Relaxed surfaces of CaRh2Si2 (I4/mmm)

Miller indices refer to the conventional cell with roughly a = 4.0 Å, c = 9.9 Å. A slab's termination, or an adsorbate's site, needn't be the most stable one. Unless it was free, the lattice is the bulk crystal's, which may come from another functional.

A (001) slab (6 Ca, 12 Rh and 12 Si atoms), relaxed in PBEsol:
30
Lattice="4.0482 0 0 0 8.0964 0 0 0 29.9573" pbc="T T F"
Ca 0 0.002 7.755
Si 2.024 2.048 8.795
Si 2.024 6.048 8.799
Rh 2.024 0 10.031
Rh 0 2.021 10.007
Rh 2.024 4.048 10.009
Rh 0 6.075 10.009
Si 0 0.002 11.246
Si 0 4.047 11.22
Ca 2.024 2.024 12.508
Ca 2.024 6.072 12.509
Si 0 0.002 13.744
Si 0 4.047 13.744
Rh 0 2.023 14.98
Rh 2.024 4.049 14.977
Rh 0 6.073 14.977
Rh 2.024 8.095 14.98
Si 2.024 2.025 16.213
Si 2.024 6.071 16.214
Ca 0 0 17.448
Ca 0 4.049 17.449
Si 2.024 2.025 18.738
Si 2.024 6.071 18.711
Rh 0 2.024 19.949
Rh 0 6.072 19.926
Rh 2.024 8.093 19.948
Rh 2.024 4.051 19.951
Si 0 0.024 21.158
Si 0 4.024 21.162
Ca 2.024 6.07 22.202

A (001) slab (3 Ca, 6 Rh and 6 Si atoms), relaxed in PBEsol with the first 5 atoms held:
15
Lattice="4.0482 0 0 0 4.0482 0 0 0 28.6998" pbc="T T F"
Si 2.024 2.024 12.489
Rh 2.024 0 13.721
Rh 0 2.024 13.721
Si 0 0 14.953
Ca 2.024 2.024 16.211
Si 0 0 7.656
Rh 2.024 0 8.801
Rh 0 2.024 8.801
Si 2.024 2.024 9.995
Ca 0 0 11.244
Si 0 0 17.481
Rh 2.024 0 18.716
Rh 0 2.024 18.716
Si 2.024 2.024 19.998
Ca 0 0 21.042

A (105) slab (12 Ca, 24 Rh and 24 Si atoms), relaxed in PBEsol:
60
Lattice="8.0964 0 0 -2.0241 11.279 0 0 0 25.7424" pbc="T T F"
Ca 0 0.18 7.73
Si 2.041 2.489 7.894
Si 6.056 2.489 7.892
Rh 2.023 4.773 8.187
Rh 6.074 4.773 8.179
Rh 0 2.949 8.917
Rh 4.049 2.924 8.934
Si 4.05 5.333 9.067
Si -0.001 5.372 9.051
Ca 2.029 7.678 9.281
Ca 6.067 7.662 9.332
Si 0.012 10.009 9.546
Si 4.037 10.01 9.548
Rh 2.029 1.088 9.779
Rh 6.067 1.088 9.779
Rh 6.073 10.543 10.641
Rh 2.024 10.554 10.633
Si 0 1.617 10.867
Si 4.048 1.618 10.89
Ca 2.025 4.043 11.056
Ca 6.072 4.042 11.055
Si 0.002 6.385 11.311
Si 4.047 6.378 11.321
Rh -0.005 8.743 11.543
Rh 4.053 8.739 11.542
Rh 2.023 6.938 12.425
Rh 6.074 6.932 12.433
Si 2.025 9.294 12.629
Si 6.071 9.287 12.647
Ca 2.015 0.382 12.871
Ca 6.082 0.381 12.871
Si 4.047 2.748 13.114
Si 0.001 2.756 13.095
Rh -0.001 5.11 13.309
Rh 4.05 5.104 13.317
Rh 2.02 3.304 14.2
Rh 6.077 3.3 14.199
Si 2.026 5.665 14.421
Si 6.071 5.658 14.431
Ca 0 8.001 14.687
Ca 4.048 8 14.686
Si 2.024 10.425 14.852
Si 6.072 10.426 14.875
Rh 0 1.499 15.101
Rh 4.048 1.488 15.11
Rh 0.005 10.955 15.963
Rh 4.043 10.955 15.963
Si 2.035 2.033 16.194
Si 6.061 2.033 16.197
Ca 0.005 4.38 16.411
Ca 4.043 4.365 16.461
Si 2.022 6.71 16.676
Si 6.074 6.671 16.691
Rh 2.023 9.118 16.809
Rh 6.073 9.093 16.825
Rh -0.002 7.269 17.564
Rh 4.05 7.27 17.556
Si 4.032 9.553 17.849
Si 0.016 9.554 17.851
Ca 0 0.584 18.013

A (103) slab (6 Ca, 12 Rh and 12 Si atoms), relaxed in PBEsol:
30
Lattice="4.0482 0 0 -2.0241 7.8527 0 0 0 29.1375" pbc="T T F"
Rh 2.024 1.684 7.701
Si 0 7.239 7.929
Ca 2.024 4.793 8.162
Si 0 2.453 8.428
Rh 0 0.062 8.841
Rh 0 6.305 10.094
Si 0 3.949 10.408
Ca 2.024 1.625 10.68
Si 2.024 7.081 11.048
Rh 2.024 4.738 11.36
Rh 0 3.171 12.647
Si 0 0.825 12.972
Ca 0 6.319 13.287
Si 2.024 3.948 13.594
Rh 2.024 1.603 13.924
Rh 0 0.042 15.213
Si 2.024 5.55 15.543
Ca 0 3.179 15.851
Si 2.024 0.82 16.165
Rh 0 6.327 16.491
Rh 2.024 4.76 17.777
Si 2.024 2.417 18.09
Ca 0 0.02 18.458
Si 0 5.549 18.73
Rh 0 3.192 19.044
Rh 2.024 1.583 20.296
Si 0 7.045 20.71
Ca 2.024 4.705 20.976
Si 0 2.258 21.208
Rh 2.024 7.814 21.436

A (104) slab (10 Ca, 20 Rh and 20 Si atoms), relaxed in PBEsol with the first 15 atoms held:
50
Lattice="4.0482 0 0 0 19.0098 0 0 0 25.6231" pbc="T T F"
Si 2.024 6.282 11.74
Rh 2.024 3.912 11.751
Ca 0 8.665 11.751
Si 2.024 11.048 11.762
Rh 2.024 13.417 11.751
Rh 0 2.188 12.812
Rh 0 11.693 12.812
Si 0 14.063 12.801
Ca 2.024 16.446 12.812
Si 0 18.828 12.822
Rh 2.024 0.464 13.872
Si 2.024 2.834 13.861
Ca 0 5.217 13.872
Si 2.024 7.599 13.883
Rh 2.024 9.969 13.872
Si 2.024 18.062 7.619
Rh 2.024 1.364 7.743
Ca 0 15.768 7.694
Si 0 2.051 8.539
Ca 2.024 4.401 8.57
Rh 0 18.623 8.637
Si 0 6.832 8.673
Rh 0 9.143 8.793
Si 2.024 9.8 9.617
Ca 0 12.132 9.642
Si 2.024 14.478 9.619
Rh 2.024 7.388 9.67
Rh 2.024 16.875 9.69
Ca 2.024 0.926 10.671
Si 0 3.263 10.7
Rh 0 5.638 10.712
Rh 0 15.134 10.685
Si 0 17.507 10.722
Rh 0 8.239 14.909
Si 0 10.613 14.924
Si 0 15.384 14.921
Rh 0 17.743 14.915
Ca 2.024 12.961 14.971
Rh 2.024 6.489 15.949
Rh 2.024 16.004 15.946
Si 2.024 18.339 15.934
Ca 0 1.731 16.007
Si 2.024 4.07 16.005
Rh 0 4.732 16.829
Si 0 7.042 16.947
Rh 0 14.244 16.976
Ca 2.024 9.482 17.055
Si 0 11.833 17.076
Rh 2.024 12.488 17.908
Si 2.024 14.792 17.933
